Relaxed point defects in C2SSeAl4 (P21)

Each is one defect in a periodic cell, named by the atoms that it adds and removes. Nearby atoms may have rearranged, and its site needn't be the most stable one. Unless it was free, the lattice is the bulk crystal's, which may come from another functional.

One interstitial Al atom (Al33C16S8Se8, charge +2, atomic moments summing to 0.4 μB), loosely relaxed in r2SCAN:
65
Lattice="-7.1953 -5.8052 6.072 7.1953 -5.8052 -6.072 7.1854 -5.8052 6.085" pbc="T T T"
Al 4.155 -6.814 -3.402
Se 6.213 -5.799 -2.51
Al 5.925 -9.173 -2.255
Al 2.428 -6.314 -0.75
S 2.695 -8.731 -0.542
S 9.902 -8.712 -0.523
S 2.713 -2.957 -0.512
C 6.263 -8.712 -0.399
Al 6.554 -6.786 -0.261
Al 0.574 -9.61 0.231
Al 7.821 -9.687 0.261
Al 0.639 -3.907 0.252
C 8.141 -11.612 0.407
C 0.931 -5.828 0.408
S 4.497 -11.668 0.455
C 1.041 -11.596 0.489
S 11.708 -11.626 0.516
S 4.485 -5.832 0.513
Al 4.771 -9.131 0.757
Al 2.632 -10.777 1.431
Al 8.404 -12.039 2.289
Al 1.23 -6.233 2.29
Al 0.986 -12.263 2.444
Se 8.098 -8.704 2.521
C -2.722 -8.714 2.567
Se 0.885 -8.696 2.553
C 4.515 -8.677 2.64
Al -3.004 -6.79 2.624
Se 0.878 -2.992 2.568
C -2.712 -2.927 2.596
Al 4.253 -12.655 2.716
Al 4.214 -6.748 2.697
C 2.677 -11.576 3.343
Al 10.188 -9.7 3.368
Al 3.027 -3.905 3.414
Se 6.277 -11.589 3.537
C 9.884 -11.62 3.478
Al 3.019 -9.535 3.539
Se -0.918 -5.822 3.531
C 2.714 -5.82 3.488
Se 6.34 -5.789 3.559
Al 5.989 -14.945 3.769
Al -1.244 -9.102 3.762
Al 6.016 -9.102 3.802
Al -4.772 -6.469 5.201
Al 2.442 -12.117 5.293
Al 2.464 -6.295 5.353
C 6.22 -14.502 5.648
C -0.924 -8.733 5.646
S 2.721 -8.707 5.639
C 6.296 -8.691 5.692
Al 6.553 -12.577 5.801
Al -0.533 -6.834 5.755
Al 6.575 -6.76 5.824
Al 0.618 -9.7 6.34
C 0.936 -11.622 6.43
S 4.472 -11.616 6.527
Al 4.729 -15.023 6.798
Al -2.42 -9.238 6.797
Al 4.79 -9.226 6.832
Al 1.225 -12.053 8.309
Se 0.89 -8.704 8.6
C -2.705 -8.75 8.66
C 2.696 -11.63 9.504
Al 2.981 -9.701 9.45

S in place of one C atom (Al32C15S9Se8, charge +2), loosely relaxed in r2SCAN:
64
Lattice="-7.1953 -5.8052 6.072 7.1953 -5.8052 -6.072 7.1854 -5.8052 6.085" pbc="T T T"
Al 4.175 -6.817 -3.396
Se 6.258 -5.8 -2.507
Al 5.953 -9.163 -2.278
Al 2.448 -6.288 -0.739
S 2.73 -8.712 -0.519
S 9.906 -8.741 -0.49
S 2.722 -2.95 -0.507
C 6.265 -8.731 -0.408
Al 6.559 -6.807 -0.226
Al 0.614 -3.886 0.247
Al 7.822 -9.704 0.268
Al 0.665 -9.288 0.28
S 0.931 -11.613 0.436
C 8.12 -11.63 0.417
C 0.928 -5.812 0.407
S 4.487 -11.643 0.518
S 11.647 -11.627 0.516
S 4.482 -5.834 0.509
Al 4.767 -9.217 0.737
Al 8.429 -12.054 2.288
Al 1.221 -6.207 2.299
Se 8.093 -8.717 2.545
Se 0.891 -2.927 2.539
C -2.702 -8.721 2.578
Se 0.916 -8.702 2.578
C 4.474 -8.725 2.589
Al -2.956 -6.791 2.616
C -2.707 -2.925 2.587
Al 4.195 -12.619 2.698
Al 1.2 -12.163 2.671
Al 4.168 -6.799 2.661
Al 3.026 -9.693 3.436
Al 10.198 -9.702 3.369
Al 3.023 -3.901 3.416
Se 6.299 -11.622 3.502
C 9.907 -11.622 3.481
Se -0.897 -5.815 3.543
C 2.713 -5.821 3.485
Se 6.292 -5.791 3.535
C 2.77 -11.624 3.568
Al 5.966 -9.19 3.741
Al 5.975 -14.915 3.77
Al -1.238 -9.118 3.79
Al -4.438 -6.477 5.197
Al 2.405 -6.336 5.332
Al 2.461 -12.149 5.421
C 6.219 -14.452 5.644
C 6.215 -8.79 5.64
S 2.699 -8.736 5.584
C -0.929 -8.731 5.668
Al 6.243 -6.89 5.658
Al 6.527 -12.516 5.778
Al -0.612 -6.809 5.815
Al 0.626 -9.706 6.35
C 0.921 -11.636 6.503
S 4.484 -11.627 6.581
Al 4.744 -15.008 6.801
Al -2.414 -9.255 6.822
Al 4.715 -9.259 6.818
Al 1.228 -12.075 8.369
Se 0.899 -8.718 8.619
C -2.717 -8.729 8.667
C 2.744 -11.628 9.507
Al 2.994 -9.694 9.456

S in place of one Al atom (Al31C16S9Se8, charge +3), loosely relaxed in r2SCAN:
64
Lattice="-7.1953 -5.8052 6.072 7.1953 -5.8052 -6.072 7.1854 -5.8052 6.085" pbc="T T T"
Al 4.223 -6.795 -3.405
Se 6.289 -5.803 -2.528
Al 5.976 -9.165 -2.303
Al 2.449 -6.36 -0.731
S 9.879 -8.74 -0.491
S 2.704 -2.929 -0.507
S 2.761 -8.752 -0.446
C 6.272 -8.729 -0.406
Al 6.562 -6.791 -0.265
Al 7.824 -9.717 0.239
Al 0.688 -3.912 0.214
Al 0.635 -9.702 0.259
C 0.905 -11.65 0.393
C 8.124 -11.631 0.416
C 0.929 -5.827 0.394
S 11.68 -11.667 0.492
S 4.475 -11.637 0.521
S 4.483 -5.878 0.534
Al 4.793 -9.298 0.71
Al 1.177 -12.04 2.289
Al 8.48 -12.038 2.272
Al 1.224 -6.228 2.288
Se 0.956 -8.707 2.522
Se 0.854 -2.911 2.466
C -2.724 -8.719 2.58
Se 8.073 -8.695 2.573
C -2.687 -2.923 2.551
Al 4.117 -12.604 2.651
Al -2.999 -6.786 2.679
Al 4.242 -6.699 2.72
C 4.635 -8.76 2.782
Al 10.241 -9.731 3.45
Al 2.985 -3.876 3.394
C 2.677 -11.634 3.485
Se 6.266 -11.601 3.538
C 9.924 -11.644 3.5
Al 2.943 -9.727 3.502
Se -0.895 -5.823 3.538
C 2.714 -5.82 3.482
Se 6.309 -5.773 3.514
Al 5.957 -14.925 3.799
S 5.932 -9.188 3.801
Al -1.223 -9.139 3.782
Al 2.415 -12.158 5.35
Al -4.765 -6.323 5.333
Al 2.43 -6.311 5.345
C 6.189 -8.768 5.436
S 2.688 -8.727 5.584
C 6.259 -14.53 5.676
C -0.941 -8.73 5.666
Al 6.516 -6.7 5.732
Al -0.626 -6.803 5.811
Al 6.554 -12.614 5.873
Al 0.597 -9.702 6.364
C 0.923 -11.631 6.496
S 4.476 -11.642 6.56
Al 4.745 -15.042 6.809
Al 4.629 -9.3 6.785
Al -2.432 -9.238 6.817
Al 1.235 -11.979 8.372
C -2.719 -8.709 8.676
Se 0.886 -8.679 8.653
Al 3.015 -9.684 9.484
C 2.714 -11.612 9.565

S in place of one Al atom (Al31C16S9Se8, charge +1), loosely relaxed in r2SCAN:
64
Lattice="-7.1953 -5.8052 6.072 7.1953 -5.8052 -6.072 7.1854 -5.8052 6.085" pbc="T T T"
Al 4.202 -6.797 -3.388
Se 6.294 -5.815 -2.52
Al 5.967 -9.153 -2.273
Al 2.441 -6.336 -0.731
S 9.922 -8.744 -0.581
S 2.702 -2.939 -0.53
S 2.753 -8.743 -0.423
C 6.281 -8.73 -0.384
Al 6.573 -6.797 -0.248
Al 0.624 -3.899 0.184
Al 0.63 -9.713 0.255
Al 7.87 -9.682 0.265
C 0.894 -11.662 0.389
C 8.118 -11.62 0.423
C 0.911 -5.82 0.391
S 11.663 -11.654 0.503
S 4.474 -11.632 0.527
S 4.475 -5.879 0.537
Al 4.815 -9.271 0.784
Al 1.182 -12.057 2.282
Al 8.433 -11.987 2.305
Al 1.204 -6.22 2.286
Se 8.386 -8.67 2.378
Se 0.932 -8.706 2.52
Se 0.848 -2.914 2.454
C -2.624 -8.72 2.579
C -2.712 -2.919 2.603
Al 4.146 -12.614 2.664
Al -2.986 -6.804 2.688
Al 4.202 -6.739 2.733
C 4.502 -8.758 2.793
Al 10.271 -9.7 3.372
Al 2.993 -3.883 3.362
C 2.676 -11.643 3.475
C 9.923 -11.623 3.503
Al 2.913 -9.721 3.493
Se -0.899 -5.806 3.549
C 2.691 -5.815 3.483
Se 6.311 -5.817 3.503
Se 6.244 -11.641 3.555
Al 5.965 -14.945 3.769
Al -1.174 -9.14 3.787
S 5.89 -9.121 3.828
Al 2.409 -12.162 5.337
Al -4.772 -6.344 5.327
Al 2.414 -6.308 5.349
C 6.091 -8.765 5.549
S 2.664 -8.728 5.601
C 6.267 -14.544 5.651
C -0.933 -8.721 5.672
Al 6.495 -6.739 5.742
Al 6.548 -12.618 5.829
Al -0.63 -6.789 5.821
Al 0.604 -9.693 6.38
C 0.926 -11.612 6.484
S 4.463 -11.651 6.575
Al 4.766 -15.034 6.802
Al 4.616 -9.28 6.839
Al -2.443 -9.237 6.794
Al 1.286 -12.072 8.344
C -2.714 -8.727 8.646
Se 0.9 -8.681 8.654
Al 3.003 -9.689 9.52
C 2.73 -11.612 9.575

S in place of one Al atom (Al31C16S9Se8, charge +2, atomic moments summing to 0.6 μB), loosely relaxed in r2SCAN:
64
Lattice="-7.1953 -5.8052 6.072 7.1953 -5.8052 -6.072 7.1854 -5.8052 6.085" pbc="T T T"
Al 4.212 -6.795 -3.396
Se 6.292 -5.81 -2.523
Al 5.973 -9.157 -2.291
Al 2.446 -6.348 -0.731
S 9.901 -8.741 -0.53
S 2.702 -2.934 -0.517
S 2.76 -8.747 -0.434
C 6.276 -8.729 -0.398
Al 6.568 -6.793 -0.255
Al 0.657 -3.908 0.198
Al 0.633 -9.708 0.255
Al 7.845 -9.7 0.251
C 0.9 -11.656 0.391
C 8.12 -11.626 0.421
C 0.921 -5.825 0.393
S 11.672 -11.658 0.499
S 4.473 -11.634 0.524
S 4.479 -5.879 0.536
Al 4.807 -9.284 0.747
Al 1.18 -12.049 2.285
Al 8.456 -12.018 2.289
Al 1.216 -6.225 2.287
Se 0.944 -8.706 2.521
Se 8.243 -8.677 2.463
Se 0.854 -2.914 2.457
C -2.678 -8.717 2.579
C -2.699 -2.919 2.575
Al 4.132 -12.612 2.659
Al -2.99 -6.791 2.684
Al 4.222 -6.72 2.728
C 4.566 -8.761 2.788
Al 10.249 -9.712 3.412
Al 2.987 -3.882 3.381
C 2.677 -11.639 3.479
Se 6.254 -11.634 3.545
C 9.923 -11.632 3.501
Al 2.929 -9.724 3.501
Se -0.894 -5.814 3.544
C 2.703 -5.819 3.484
Se 6.308 -5.794 3.511
Al 5.961 -14.935 3.783
S 5.901 -9.169 3.821
Al -1.202 -9.14 3.783
Al 2.413 -12.156 5.344
Al -4.769 -6.333 5.329
Al 2.421 -6.31 5.348
C 6.14 -8.767 5.495
S 2.674 -8.725 5.595
C 6.264 -14.538 5.663
C -0.94 -8.725 5.669
Al 6.505 -6.72 5.739
Al 6.551 -12.616 5.848
Al -0.629 -6.796 5.817
Al 0.599 -9.697 6.369
C 0.925 -11.618 6.489
S 4.471 -11.644 6.568
Al 4.757 -15.036 6.805
Al 4.624 -9.287 6.809
Al -2.439 -9.239 6.807
Al 1.261 -12.022 8.358
C -2.72 -8.721 8.662
Se 0.893 -8.681 8.65
Al 3.01 -9.685 9.501
C 2.723 -11.609 9.57

C in place of one S atom (Al32C17S7Se8, charge -2), relaxed in r2SCAN:
64
Lattice="-7.1953 -5.8052 6.072 7.1953 -5.8052 -6.072 7.1854 -5.8052 6.085" pbc="T T T"
Al 4.197 -6.77 -3.379
Se 6.292 -5.805 -2.534
Al 5.968 -9.102 -2.266
S 2.712 -8.757 -0.503
S 9.888 -8.737 -0.497
Al 2.776 -6.171 -0.53
S 2.686 -2.926 -0.514
C 6.236 -8.683 -0.393
Al 6.24 -6.663 -0.099
Al 0.643 -3.889 0.244
Al 0.651 -9.692 0.255
Al 7.779 -9.683 0.271
C 0.928 -11.629 0.412
C 8.115 -11.632 0.433
C 0.991 -5.807 0.408
S 4.476 -11.663 0.511
S 11.667 -11.629 0.507
C 4.484 -5.853 0.537
Al 4.726 -9.219 0.721
Al 1.208 -12.038 2.302
Al 8.442 -12.017 2.346
Al 1.229 -6.214 2.292
Al 4.183 -6.67 2.358
Se 0.897 -8.71 2.535
Se 8.088 -8.707 2.538
Se 0.896 -2.898 2.537
C -2.71 -8.706 2.589
C 4.459 -8.674 2.569
C -2.711 -2.906 2.59
Al 4.178 -12.652 2.658
Al -2.996 -6.774 2.667
Al 3.017 -9.684 3.384
Al 10.195 -9.683 3.423
Al 3.01 -3.912 3.389
C 2.714 -11.631 3.483
Se 6.279 -11.604 3.542
C 2.728 -5.833 3.465
C 9.93 -11.609 3.551
Se -0.902 -5.802 3.562
Se 6.293 -5.811 3.553
Al 5.962 -14.962 3.781
Al -1.232 -9.158 3.796
Al 5.932 -9.088 3.764
Al 2.348 -12.146 5.342
Al -4.755 -6.343 5.34
Al 2.427 -6.33 5.321
S 2.703 -8.744 5.575
C 6.271 -14.521 5.666
C -0.967 -8.775 5.688
C 6.251 -8.722 5.663
Al 6.639 -12.589 5.793
Al 6.553 -6.786 5.805
Al -0.652 -6.845 5.852
Al 0.61 -9.709 6.349
C 0.848 -11.64 6.496
S 4.479 -11.641 6.578
Al 4.756 -15.019 6.811
Al -2.43 -9.647 6.82
Al 4.75 -9.237 6.814
Al 1.201 -12.026 8.373
C -2.706 -8.776 8.637
Se 0.904 -8.698 8.623
Al 2.997 -9.682 9.501
C 2.705 -11.619 9.56

C in place of one S atom (Al32C17S7Se8, charge -1, atomic moments summing to 0.5 μB), loosely relaxed in r2SCAN:
64
Lattice="-7.1953 -5.8052 6.072 7.1953 -5.8052 -6.072 7.1854 -5.8052 6.085" pbc="T T T"
Al 4.196 -6.775 -3.381
Se 6.264 -5.805 -2.48
Al 5.962 -9.097 -2.263
S 2.715 -8.746 -0.492
S 9.888 -8.738 -0.505
Al 2.697 -6.19 -0.534
S 2.687 -2.931 -0.509
C 6.23 -8.679 -0.381
Al 6.313 -6.686 -0.058
Al 0.63 -3.883 0.249
Al 0.64 -9.688 0.255
Al 7.79 -9.676 0.275
C 0.912 -11.627 0.418
C 8.137 -11.626 0.417
C 0.958 -5.804 0.419
S 4.477 -11.67 0.507
S 11.67 -11.626 0.506
C 4.451 -5.811 0.524
Al 4.724 -9.264 0.718
Al 1.204 -12.042 2.31
Al 8.443 -12.023 2.341
Al 1.207 -6.227 2.296
Al 4.208 -6.742 2.398
Se 0.896 -8.715 2.534
Se 8.092 -8.71 2.542
Se 0.888 -2.897 2.541
C -2.709 -8.701 2.584
C 4.469 -8.708 2.564
C -2.712 -2.905 2.592
Al 4.179 -12.648 2.65
Al -2.994 -6.77 2.673
Al 3.009 -9.693 3.384
Al 10.199 -9.675 3.42
C 2.741 -5.829 3.426
Al 3.003 -3.898 3.381
C 2.713 -11.637 3.482
Se 6.28 -11.617 3.534
Se 6.28 -5.819 3.529
C 9.934 -11.604 3.551
Se -0.901 -5.793 3.569
Al 5.966 -14.964 3.77
Al -1.229 -9.142 3.782
Al 5.945 -9.114 3.766
Al 2.367 -12.146 5.346
Al 2.458 -6.335 5.314
Al -4.759 -6.343 5.352
S 2.71 -8.737 5.564
C 6.264 -14.523 5.655
C -0.948 -8.762 5.671
C 6.246 -8.723 5.659
Al 6.613 -12.592 5.792
Al -0.638 -6.833 5.844
Al 6.543 -6.791 5.808
Al 0.624 -9.697 6.347
C 0.871 -11.628 6.511
S 4.473 -11.635 6.582
Al 4.752 -15.014 6.806
Al -2.433 -9.569 6.779
Al 4.748 -9.235 6.815
Al 1.219 -12.028 8.387
C -2.707 -8.778 8.626
Se 0.908 -8.696 8.619
Al 2.999 -9.679 9.505
C 2.71 -11.614 9.577

C in place of one Se atom (Al32C17S8Se7, charge -2), loosely relaxed in r2SCAN:
64
Lattice="-7.1953 -5.8052 6.072 7.1953 -5.8052 -6.072 7.1854 -5.8052 6.085" pbc="T T T"
Al 4.199 -6.784 -3.424
Se 6.293 -5.798 -2.543
Al 5.967 -9.147 -2.296
Al 2.457 -6.324 -0.724
S 2.725 -8.721 -0.506
S 9.885 -8.718 -0.492
S 2.719 -2.932 -0.507
C 6.259 -8.713 -0.414
Al 6.543 -6.769 -0.243
Al 0.616 -3.876 0.24
Al 0.63 -9.718 0.251
Al 7.817 -9.68 0.287
C 0.911 -11.638 0.377
C 8.109 -11.621 0.417
C 0.923 -5.831 0.406
S 4.476 -11.637 0.536
S 11.649 -11.637 0.501
S 4.488 -5.823 0.509
Al 4.758 -9.182 0.764
Al 8.401 -12.05 2.306
Al 1.218 -12.045 2.259
Al 1.316 -6.254 2.286
Se 0.919 -8.71 2.534
Se 8.096 -8.713 2.536
Se 0.903 -2.911 2.527
C -2.724 -8.707 2.578
C 4.511 -8.662 2.618
Al -3.108 -6.778 2.642
C -2.707 -2.915 2.574
Al 4.205 -12.666 2.738
Al 4.545 -6.636 2.885
Al 3.046 -9.681 3.398
Al 10.178 -9.689 3.396
Al 3.011 -3.897 3.407
C 2.704 -11.632 3.498
C 9.903 -11.627 3.488
Se -0.917 -5.815 3.523
C 2.789 -5.827 3.496
Se 6.286 -11.635 3.552
C 6.276 -5.837 3.586
Al -1.23 -9.117 3.771
Al 6 -9.137 3.765
Al -4.761 -6.302 5.338
Al 2.44 -6.309 5.349
Al 2.381 -12.102 5.399
Al 6.569 -6.651 5.416
C 6.252 -14.606 5.626
S 2.706 -8.735 5.575
C 6.281 -8.667 5.627
C -0.936 -8.71 5.658
Al 6.565 -12.666 5.782
Al -0.652 -6.775 5.806
Al 0.614 -9.688 6.365
C 0.873 -11.615 6.576
S 4.472 -11.635 6.574
Al 4.754 -15.056 6.802
Al -2.431 -9.255 6.817
Al 4.787 -9.177 6.779
Al 0.82 -11.902 8.61
Se 0.899 -8.716 8.617
C -2.668 -8.792 8.695
Al 2.981 -9.698 9.451
C 2.612 -11.612 9.555
Al -1.216 -9.637 9.856

C in place of one Se atom (Al32C17S8Se7, charge -1, atomic moments summing to 0.5 μB), loosely relaxed in r2SCAN:
64
Lattice="-7.1953 -5.8052 6.072 7.1953 -5.8052 -6.072 7.1854 -5.8052 6.085" pbc="T T T"
Al 4.201 -6.792 -3.415
Se 6.288 -5.797 -2.541
Al 5.972 -9.148 -2.297
Al 2.458 -6.327 -0.715
S 2.727 -8.72 -0.505
S 9.885 -8.715 -0.496
S 2.718 -2.934 -0.508
C 6.262 -8.713 -0.417
Al 6.547 -6.775 -0.247
Al 0.637 -9.705 0.239
Al 0.624 -3.883 0.241
C 0.891 -11.635 0.333
Al 7.817 -9.68 0.281
C 8.1 -11.619 0.432
C 0.925 -5.834 0.408
S 4.466 -11.624 0.541
S 11.655 -11.641 0.493
S 4.525 -5.823 0.571
Al 4.764 -9.178 0.757
Al 1.186 -12.048 2.247
Al 8.404 -12.045 2.317
Al 1.3 -6.254 2.288
Se 0.919 -8.713 2.517
Se 8.095 -8.7 2.537
Se 0.902 -2.907 2.515
C -2.716 -8.713 2.573
C 4.53 -8.668 2.627
Al -3.079 -6.784 2.638
C -2.701 -2.918 2.575
Al 4.193 -12.652 2.726
Al 4.464 -6.674 2.913
Al 3.036 -9.67 3.405
Al 10.186 -9.688 3.396
Al 3.002 -3.884 3.41
C 2.684 -11.623 3.476
C 9.912 -11.625 3.498
Se -0.904 -5.812 3.524
C 2.769 -5.814 3.517
Se 6.282 -11.647 3.558
C 6.343 -5.781 3.591
Al 6.012 -9.185 3.765
Al -1.227 -9.113 3.772
Al -4.751 -6.319 5.331
Al 2.388 -12.11 5.388
Al 2.425 -6.31 5.368
Al 6.509 -6.725 5.488
C 6.255 -14.605 5.629
S 2.702 -8.732 5.572
C 6.264 -8.71 5.625
C -0.936 -8.705 5.656
Al 6.563 -12.66 5.786
Al -0.656 -6.772 5.809
Al 0.612 -9.683 6.355
C 0.872 -11.611 6.554
S 4.473 -11.642 6.568
Al 4.748 -15.055 6.796
Al -2.432 -9.243 6.809
Al 4.768 -9.205 6.787
Al 0.9 -11.914 8.575
Se 0.895 -8.709 8.614
C -2.689 -8.78 8.68
Al 2.989 -9.693 9.452
C 2.648 -11.612 9.563
Al -1.211 -9.542 9.829

C in place of one Al atom (Al31C17S8Se8, charge +1), loosely relaxed in r2SCAN:
64
Lattice="-7.1953 -5.8052 6.072 7.1953 -5.8052 -6.072 7.1854 -5.8052 6.085" pbc="T T T"
Al 4.159 -6.809 -3.393
Se 6.282 -5.861 -2.512
Al 5.851 -9.184 -2.182
Al 2.342 -6.417 -0.767
S 2.567 -8.725 -0.564
S 9.83 -8.743 -0.503
S 2.674 -2.96 -0.477
Al 6.508 -6.638 -0.202
C 6.082 -8.702 -0.046
Al 0.612 -9.696 0.201
Al 0.612 -3.909 0.287
C 8.109 -11.661 0.403
C 0.902 -11.638 0.403
Al 7.873 -9.741 0.406
C 0.88 -5.834 0.412
S 4.46 -11.767 0.482
S 11.651 -11.66 0.512
S 4.444 -5.793 0.45
C 5.311 -8.784 1.067
Al 1.212 -12.053 2.273
Al 8.406 -12.076 2.293
C 4.708 -8.704 2.269
Al 1.204 -6.251 2.279
Se 0.932 -8.72 2.501
Al 4.172 -12.629 2.595
C -2.698 -8.733 2.601
Se 8.174 -8.697 2.576
Al 4.231 -6.657 2.56
C -2.744 -2.933 2.625
Se 0.82 -2.92 2.639
Al -3.016 -6.796 2.694
Al 3.052 -9.718 3.206
C 2.73 -11.619 3.434
Al 2.976 -3.906 3.395
Se 6.265 -11.619 3.516
C 9.876 -11.639 3.488
Al 10.23 -9.728 3.458
C 2.716 -5.856 3.454
Se 6.291 -5.836 3.526
Se -0.915 -5.788 3.576
Al 5.931 -14.951 3.769
Al -1.209 -9.159 3.781
Al 6.133 -9.192 3.785
Al 2.447 -12.113 5.313
Al 2.434 -6.359 5.324
S 2.787 -8.754 5.446
Al -4.739 -6.332 5.368
C -0.924 -8.751 5.645
C 6.201 -14.543 5.651
C 6.239 -8.737 5.665
Al 6.51 -12.614 5.816
Al -0.688 -6.816 5.828
Al 6.541 -6.803 5.823
Al 0.65 -9.681 6.299
C 0.945 -11.619 6.478
S 4.453 -11.651 6.589
Al 4.729 -15.058 6.819
Al 4.742 -9.26 6.83
Al -2.459 -9.19 6.781
Al 1.243 -12.008 8.368
Se 0.872 -8.73 8.56
C -2.746 -8.754 8.659
Al 2.935 -9.687 9.529
C 2.697 -11.628 9.579

Se in place of one C atom (Al32C15S8Se9, charge +2), loosely relaxed in r2SCAN:
64
Lattice="-7.1953 -5.8052 6.072 7.1953 -5.8052 -6.072 7.1854 -5.8052 6.085" pbc="T T T"
Al 4.183 -6.817 -3.393
Se 6.262 -5.801 -2.483
Al 5.948 -9.163 -2.273
Al 2.451 -6.28 -0.745
S 2.741 -8.693 -0.532
S 9.904 -8.746 -0.482
S 2.737 -2.967 -0.515
C 6.263 -8.731 -0.403
Al 6.554 -6.807 -0.215
Al 0.611 -3.881 0.24
Al 7.818 -9.704 0.276
Al 0.669 -9.204 0.284
Se 0.936 -11.606 0.442
C 8.12 -11.628 0.419
C 0.926 -5.81 0.403
S 4.502 -11.65 0.511
S 11.629 -11.632 0.51
S 4.474 -5.835 0.509
Al 4.762 -9.22 0.736
Al 8.43 -12.054 2.286
Al 1.218 -6.2 2.301
C -2.696 -8.726 2.574
Se 0.916 -8.683 2.596
C 4.468 -8.729 2.587
Se 8.093 -8.712 2.55
Al -2.944 -6.795 2.598
Se 0.889 -2.953 2.554
C -2.705 -2.924 2.585
Al 4.192 -12.619 2.698
Al 1.197 -12.188 2.742
Al 4.161 -6.801 2.653
Al 3.023 -9.698 3.438
Al 10.2 -9.706 3.361
Al 3.029 -3.905 3.42
Se 6.297 -11.621 3.484
C 9.909 -11.624 3.474
Se -0.899 -5.814 3.549
C 2.713 -5.821 3.485
Se 6.277 -5.789 3.52
C 2.78 -11.628 3.592
Al 5.961 -9.204 3.731
Al 5.973 -14.906 3.772
Al -1.236 -9.121 3.792
Al -4.389 -6.503 5.167
Al 2.399 -6.333 5.331
Al 2.47 -12.151 5.441
C 6.21 -14.422 5.638
C 6.197 -8.81 5.631
S 2.695 -8.732 5.582
Al 6.195 -6.913 5.629
C -0.927 -8.732 5.67
Al 6.514 -12.49 5.761
Al -0.607 -6.811 5.822
Al 0.627 -9.708 6.352
C 0.921 -11.638 6.508
S 4.486 -11.625 6.583
Al 4.75 -15.007 6.797
Al -2.41 -9.261 6.824
Al 4.706 -9.268 6.819
Al 1.23 -12.077 8.373
Se 0.903 -8.721 8.618
C -2.719 -8.729 8.666
Al 2.997 -9.697 9.449
C 2.76 -11.632 9.489

Se in place of one Al atom (Al31C16S8Se9, charge +3), loosely relaxed in r2SCAN:
64
Lattice="-7.1953 -5.8052 6.072 7.1953 -5.8052 -6.072 7.1854 -5.8052 6.085" pbc="T T T"
Al 4.222 -6.794 -3.401
Se 6.288 -5.801 -2.528
Al 5.981 -9.162 -2.306
Al 2.443 -6.354 -0.729
S 2.741 -8.742 -0.47
S 9.885 -8.738 -0.491
S 2.707 -2.93 -0.502
C 6.272 -8.726 -0.414
Al 6.561 -6.787 -0.268
Al 7.824 -9.722 0.213
Al 0.633 -9.699 0.262
Al 0.709 -3.913 0.275
C 0.917 -11.637 0.405
C 8.124 -11.633 0.409
C 0.931 -5.832 0.406
S 11.675 -11.655 0.5
S 4.478 -11.638 0.511
S 4.482 -5.862 0.522
Al 4.764 -9.286 0.668
Al 8.495 -12.062 2.256
Al 1.179 -12.035 2.296
Al 1.218 -6.231 2.299
Se 0.932 -8.705 2.521
Se 8.127 -8.685 2.531
Se 0.874 -2.903 2.502
Al 4.103 -12.613 2.639
C -2.729 -8.718 2.583
C -2.69 -2.919 2.568
C 4.525 -8.738 2.664
Al -3.004 -6.786 2.682
Al 4.218 -6.697 2.69
Al 2.988 -3.878 3.4
Se 6.283 -11.683 3.522
C 2.679 -11.635 3.487
C 9.917 -11.646 3.5
Al 2.925 -9.723 3.475
Al 10.248 -9.737 3.457
Se -0.9 -5.82 3.537
C 2.71 -5.815 3.484
Se 6.296 -5.798 3.531
Al 5.955 -14.939 3.802
Se 5.969 -9.204 3.776
Al -1.225 -9.133 3.782
Al 2.418 -12.153 5.35
Al -4.765 -6.321 5.337
Al 2.436 -6.32 5.342
S 2.703 -8.732 5.576
C 6.239 -8.744 5.587
C 6.255 -14.533 5.679
C -0.937 -8.727 5.664
Al -0.626 -6.803 5.804
Al 6.526 -6.699 5.778
Al 6.554 -12.621 5.893
Al 0.606 -9.697 6.348
C 0.923 -11.627 6.493
S 4.476 -11.643 6.569
Al 4.741 -15.044 6.813
Al 4.645 -9.295 6.808
Al -2.429 -9.236 6.81
Al 1.229 -11.943 8.374
Se 0.885 -8.696 8.638
C -2.719 -8.715 8.672
Al 3.012 -9.681 9.485
C 2.711 -11.609 9.569

Se in place of one Al atom (Al31C16S8Se9, charge +1), loosely relaxed in r2SCAN:
64
Lattice="-7.1953 -5.8052 6.072 7.1953 -5.8052 -6.072 7.1854 -5.8052 6.085" pbc="T T T"
Al 4.199 -6.794 -3.382
Se 6.29 -5.816 -2.518
Al 5.967 -9.15 -2.274
Al 2.434 -6.33 -0.729
S 9.927 -8.743 -0.582
S 2.698 -2.938 -0.522
S 2.729 -8.733 -0.448
C 6.274 -8.728 -0.389
Al 6.57 -6.794 -0.249
Al 7.865 -9.687 0.242
Al 0.627 -9.708 0.263
Al 0.643 -3.901 0.251
C 0.904 -11.647 0.403
C 8.118 -11.622 0.416
C 0.913 -5.826 0.405
S 4.472 -11.637 0.517
S 11.657 -11.644 0.513
S 4.474 -5.86 0.52
Al 4.771 -9.264 0.73
Al 1.183 -12.05 2.292
Al 8.445 -12.006 2.291
Se 8.453 -8.65 2.325
Al 1.204 -6.23 2.297
Se 0.91 -8.706 2.526
Se 0.872 -2.911 2.492
C -2.626 -8.72 2.585
C -2.72 -2.915 2.62
Al 4.13 -12.623 2.653
C 4.406 -8.741 2.669
Al -2.996 -6.806 2.69
Al 4.18 -6.741 2.696
Al 10.277 -9.704 3.386
Al 3.003 -3.887 3.371
Se 6.249 -11.695 3.547
C 2.678 -11.645 3.479
C 9.915 -11.622 3.504
Al 2.904 -9.722 3.464
Se -0.901 -5.804 3.544
C 2.692 -5.812 3.483
Se 6.303 -5.845 3.517
Al 5.963 -14.958 3.773
Al -1.176 -9.139 3.787
Se 5.953 -9.145 3.789
Al 2.412 -12.161 5.339
Al -4.776 -6.339 5.333
Al 2.421 -6.313 5.345
S 2.686 -8.729 5.59
C 6.264 -14.545 5.656
C -0.93 -8.716 5.668
C 6.153 -8.742 5.689
Al -0.632 -6.788 5.814
Al 6.504 -6.738 5.795
Al 6.544 -12.622 5.855
Al 0.611 -9.688 6.36
C 0.924 -11.606 6.48
S 4.461 -11.651 6.583
Al 4.759 -15.034 6.806
Al -2.438 -9.235 6.787
Al 4.635 -9.279 6.865
Al 1.282 -12.048 8.343
C -2.71 -8.732 8.641
Se 0.898 -8.692 8.638
Al 2.995 -9.687 9.522
C 2.724 -11.609 9.58
